Relaxed structures: Fm-3m Cu(110) on R-3m KYS2(10-14)

12 cells of Cu(110) on 3 of KYS2(10-14), with [1-1-2] along [20-2-1]; the film is strained by −1.3% and −2.3% in the plane and +1.7% along its normal. The learned potential PET-MAD placed the film on the substrate, for up to three pairs of terminations. DFT then relaxed up to 6 Å on each side of the interface, with the rest of the substrate held and the rest of the film rigid, and the same atoms of each slab alone.

The interface (Cu120K21S42Y21), relaxed in r2SCAN+rVV10:
204
Lattice="0 8.6315 0 -12.0796 0 0 0 0 44.8" pbc="T T F"
K -12.074 5.948 6.686
K -8.048 5.948 6.686
K -4.021 5.948 6.686
S -10.064 8.435 6.681
S -6.037 8.435 6.681
S -2.011 8.435 6.681
S -10.065 3.459 7.032
S -6.038 3.459 7.032
S -2.012 3.459 7.032
Y -8.053 1.541 7.064
Y -4.027 1.541 7.064
Y 0 1.541 7.064
S -8.053 1.663 9.708
S -4.026 1.663 9.708
S 0.001 1.663 9.708
Y -10.067 3.578 9.78
Y -6.04 3.578 9.78
Y -2.014 3.578 9.78
K -10.065 7.832 9.781
K -6.038 7.832 9.781
K -2.011 7.832 9.781
S -8.053 5.428 9.96
S -4.027 5.428 9.96
S 0 5.428 9.96
S -10.066 3.556 12.556
S -6.04 3.556 12.556
S -2.013 3.556 12.556
K -8.053 1.118 12.736
K -4.027 1.118 12.736
K 0 1.118 12.736
Y -8.053 5.434 12.736
Y -4.027 5.434 12.736
Y 0 5.434 12.736
S -10.066 7.311 12.915
S -6.04 7.311 12.915
S -2.013 7.311 12.915
S -8.053 5.435 15.494
S -4.027 5.435 15.494
S 0 5.435 15.494
K -10.066 2.996 15.674
K -6.04 2.996 15.674
K -2.013 2.996 15.674
Y -10.066 7.312 15.674
Y -6.04 7.312 15.674
Y -2.013 7.312 15.674
S -8.053 0.558 15.853
S -4.027 0.558 15.853
S 0 0.558 15.853
S -10.066 7.313 18.432
S -6.04 7.313 18.432
S -2.013 7.313 18.432
Y -8.053 0.559 18.611
Y -4.027 0.559 18.611
Y 0 0.559 18.611
K -8.053 4.875 18.611
K -4.027 4.875 18.611
K 0 4.875 18.611
S -10.066 2.437 18.791
S -6.04 2.437 18.791
S -2.013 2.437 18.791
S -8.054 0.566 21.341
S -4.047 0.56 21.355
S -0.007 0.551 21.351
Y -10.092 2.435 21.544
Y -6.05 2.435 21.538
Y -2.013 2.444 21.539
K -10.091 6.743 21.496
K -6.043 6.753 21.548
K -2.012 6.747 21.606
S -8.051 4.311 21.699
S -4.056 4.321 21.744
S -0.011 4.312 21.716
S -2.023 2.408 24.228
K -8.08 0.021 24.299
S -10.073 2.394 24.301
K -12.072 0.048 24.417
S -6.093 2.441 24.415
Y -8.089 4.386 24.412
K -4.036 8.556 24.36
Y -4.056 4.207 24.474
Y -12.075 4.283 24.484
S -10.136 6.162 24.524
S -6.005 6.234 24.753
S -2.004 6.099 24.897
Cu -10.63 1.791 26.661
Cu -10.658 5.977 26.75
Cu -6.737 3.025 26.756
Cu -2.581 4.696 26.846
Cu -4.748 5.984 26.8
Cu -0.871 7.203 26.819
Cu -6.759 7.335 26.819
Cu -4.729 1.654 26.889
Cu -0.718 3.012 26.928
Cu -2.703 0.239 27.008
Cu -8.779 0.182 27.055
Cu -8.733 4.477 27.07
Cu -0.646 0.875 28.01
Cu -4.664 3.842 27.968
Cu -10.829 8.087 27.994
Cu -6.732 0.883 28.08
Cu -8.709 2.344 28.119
Cu -2.718 2.413 28.078
Cu -10.775 3.783 28.077
Cu -6.719 5.194 28.1
Cu -0.611 5.198 28.119
Cu -8.727 6.666 28.143
Cu -4.747 8.127 28.071
Cu -2.781 6.706 28.195
Cu -10.751 1.617 29.302
Cu -6.694 3.068 29.335
Cu -10.734 5.961 29.343
Cu -0.702 7.37 29.346
Cu -8.762 0.186 29.447
Cu -2.687 0.237 29.421
Cu -4.714 1.657 29.371
Cu -0.704 3.034 29.398
Cu -2.682 4.529 29.373
Cu -4.739 5.946 29.365
Cu -6.729 7.375 29.371
Cu -8.751 4.506 29.469
Cu -6.725 0.915 30.644
Cu -0.675 0.908 30.634
Cu -10.77 3.776 30.641
Cu -4.705 3.801 30.629
Cu -10.769 8.101 30.634
Cu -4.712 8.115 30.645
Cu -8.738 2.35 30.654
Cu -2.706 2.367 30.656
Cu -6.728 5.224 30.658
Cu -0.68 5.225 30.653
Cu -8.741 6.669 30.682
Cu -2.705 6.675 30.674
Cu -8.745 0.195 31.934
Cu -2.696 0.202 31.929
Cu -10.754 1.63 31.902
Cu -4.717 1.637 31.915
Cu -6.722 3.074 31.907
Cu -0.69 3.067 31.926
Cu -8.746 4.503 31.945
Cu -2.703 4.514 31.919
Cu -10.758 5.946 31.909
Cu -4.718 5.948 31.914
Cu -6.722 7.394 31.916
Cu -0.687 7.39 31.91
Cu -6.728 0.915 33.197
Cu -0.689 0.915 33.197
Cu -8.742 2.353 33.197
Cu -2.702 2.353 33.197
Cu -10.755 3.792 33.197
Cu -4.715 3.792 33.197
Cu -6.728 5.23 33.197
Cu -0.689 5.23 33.197
Cu -8.742 6.669 33.197
Cu -2.702 6.669 33.197
Cu -10.755 8.107 33.197
Cu -4.715 8.107 33.197
Cu -8.742 0.195 34.455
Cu -2.702 0.195 34.455
Cu -10.755 1.634 34.455
Cu -4.715 1.634 34.455
Cu -6.729 3.072 34.455
Cu -0.689 3.072 34.455
Cu -8.742 4.511 34.455
Cu -2.702 4.511 34.455
Cu -10.755 5.949 34.455
Cu -4.715 5.949 34.455
Cu -6.729 7.388 34.455
Cu -0.689 7.388 34.455
Cu -6.728 0.914 35.713
Cu -0.688 0.914 35.713
Cu -8.741 2.352 35.713
Cu -2.701 2.352 35.713
Cu -10.754 3.791 35.713
Cu -4.714 3.791 35.713
Cu -6.728 5.229 35.713
Cu -0.688 5.229 35.713
Cu -8.741 6.668 35.713
Cu -2.701 6.668 35.713
Cu -10.754 8.106 35.713
Cu -4.714 8.106 35.713
Cu -8.742 0.192 37.016
Cu -2.702 0.192 37.016
Cu -10.755 1.63 37.016
Cu -4.715 1.63 37.016
Cu -6.728 3.069 37.016
Cu -0.689 3.069 37.016
Cu -8.742 4.507 37.016
Cu -2.702 4.507 37.016
Cu -10.755 5.946 37.016
Cu -4.715 5.946 37.016
Cu -6.728 7.385 37.016
Cu -0.689 7.385 37.016
Cu -6.729 0.91 38.188
Cu -0.69 0.91 38.188
Cu -8.743 2.349 38.188
Cu -2.703 2.349 38.188
Cu -10.756 3.788 38.188
Cu -4.716 3.788 38.188
Cu -6.729 5.226 38.188
Cu -0.69 5.226 38.188
Cu -8.743 6.665 38.188
Cu -2.703 6.665 38.188
Cu -10.756 8.103 38.188
Cu -4.716 8.103 38.188

The strained slab of Fm-3m Cu(110) alone (Cu120), relaxed in r2SCAN+rVV10:
120
Lattice="0 8.6315 0 -12.0796 0 0 0 0 25.6" pbc="T T F"
Cu -8.752 0.196 7.131
Cu -2.712 0.196 7.131
Cu -10.766 1.634 7.131
Cu -4.726 1.634 7.131
Cu -6.739 3.073 7.131
Cu -0.699 3.073 7.131
Cu -8.752 4.511 7.131
Cu -2.712 4.511 7.131
Cu -10.766 5.95 7.131
Cu -4.726 5.95 7.131
Cu -6.739 7.389 7.131
Cu -0.699 7.389 7.131
Cu -6.739 0.915 8.302
Cu -0.699 0.915 8.302
Cu -8.752 2.354 8.302
Cu -2.712 2.354 8.302
Cu -10.765 3.792 8.302
Cu -4.726 3.792 8.302
Cu -6.739 5.231 8.302
Cu -0.699 5.231 8.302
Cu -8.752 6.669 8.302
Cu -2.712 6.669 8.302
Cu -10.765 8.108 8.302
Cu -4.726 8.108 8.302
Cu -8.752 0.196 9.627
Cu -2.712 0.196 9.627
Cu -10.765 1.635 9.627
Cu -4.726 1.635 9.627
Cu -6.739 3.073 9.627
Cu -0.699 3.073 9.627
Cu -8.752 4.512 9.627
Cu -2.712 4.512 9.627
Cu -10.765 5.95 9.627
Cu -4.726 5.95 9.627
Cu -6.739 7.389 9.627
Cu -0.699 7.389 9.627
Cu -6.739 0.915 10.886
Cu -0.699 0.915 10.886
Cu -8.752 2.354 10.886
Cu -2.712 2.354 10.886
Cu -10.765 3.793 10.886
Cu -4.726 3.793 10.886
Cu -6.739 5.231 10.886
Cu -0.699 5.231 10.886
Cu -8.752 6.67 10.886
Cu -2.712 6.67 10.886
Cu -10.765 8.108 10.886
Cu -4.726 8.108 10.886
Cu -8.752 0.196 12.164
Cu -2.712 0.196 12.164
Cu -10.765 1.635 12.164
Cu -4.725 1.635 12.164
Cu -6.739 3.074 12.164
Cu -0.699 3.074 12.164
Cu -8.752 4.512 12.164
Cu -2.712 4.512 12.164
Cu -10.765 5.951 12.164
Cu -4.725 5.951 12.164
Cu -6.739 7.389 12.164
Cu -0.699 7.389 12.164
Cu -6.739 0.916 13.433
Cu -0.699 0.916 13.433
Cu -8.752 2.354 13.433
Cu -2.712 2.354 13.433
Cu -10.765 3.793 13.433
Cu -4.725 3.793 13.433
Cu -6.739 5.232 13.433
Cu -0.699 5.232 13.433
Cu -8.752 6.67 13.433
Cu -2.712 6.67 13.433
Cu -10.765 8.109 13.433
Cu -4.725 8.109 13.433
Cu -8.752 0.196 14.691
Cu -2.712 0.196 14.691
Cu -10.765 1.635 14.691
Cu -4.726 1.635 14.691
Cu -6.739 3.074 14.691
Cu -0.699 3.074 14.691
Cu -8.752 4.512 14.691
Cu -2.712 4.512 14.691
Cu -10.765 5.951 14.691
Cu -4.726 5.951 14.691
Cu -6.739 7.389 14.691
Cu -0.699 7.389 14.691
Cu -6.738 0.915 15.95
Cu -0.698 0.915 15.95
Cu -8.751 2.353 15.95
Cu -2.711 2.353 15.95
Cu -10.764 3.792 15.95
Cu -4.725 3.792 15.95
Cu -6.738 5.231 15.95
Cu -0.698 5.231 15.95
Cu -8.751 6.669 15.95
Cu -2.711 6.669 15.95
Cu -10.764 8.108 15.95
Cu -4.725 8.108 15.95
Cu -8.752 0.193 17.253
Cu -2.712 0.193 17.253
Cu -10.765 1.632 17.253
Cu -4.725 1.632 17.253
Cu -6.739 3.07 17.253
Cu -0.699 3.07 17.253
Cu -8.752 4.509 17.253
Cu -2.712 4.509 17.253
Cu -10.765 5.947 17.253
Cu -4.725 5.947 17.253
Cu -6.739 7.386 17.253
Cu -0.699 7.386 17.253
Cu -6.74 0.912 18.424
Cu -0.7 0.912 18.424
Cu -8.753 2.35 18.424
Cu -2.713 2.35 18.424
Cu -10.766 3.789 18.424
Cu -4.726 3.789 18.424
Cu -6.74 5.227 18.424
Cu -0.7 5.227 18.424
Cu -8.753 6.666 18.424
Cu -2.713 6.666 18.424
Cu -10.766 8.105 18.424
Cu -4.726 8.105 18.424
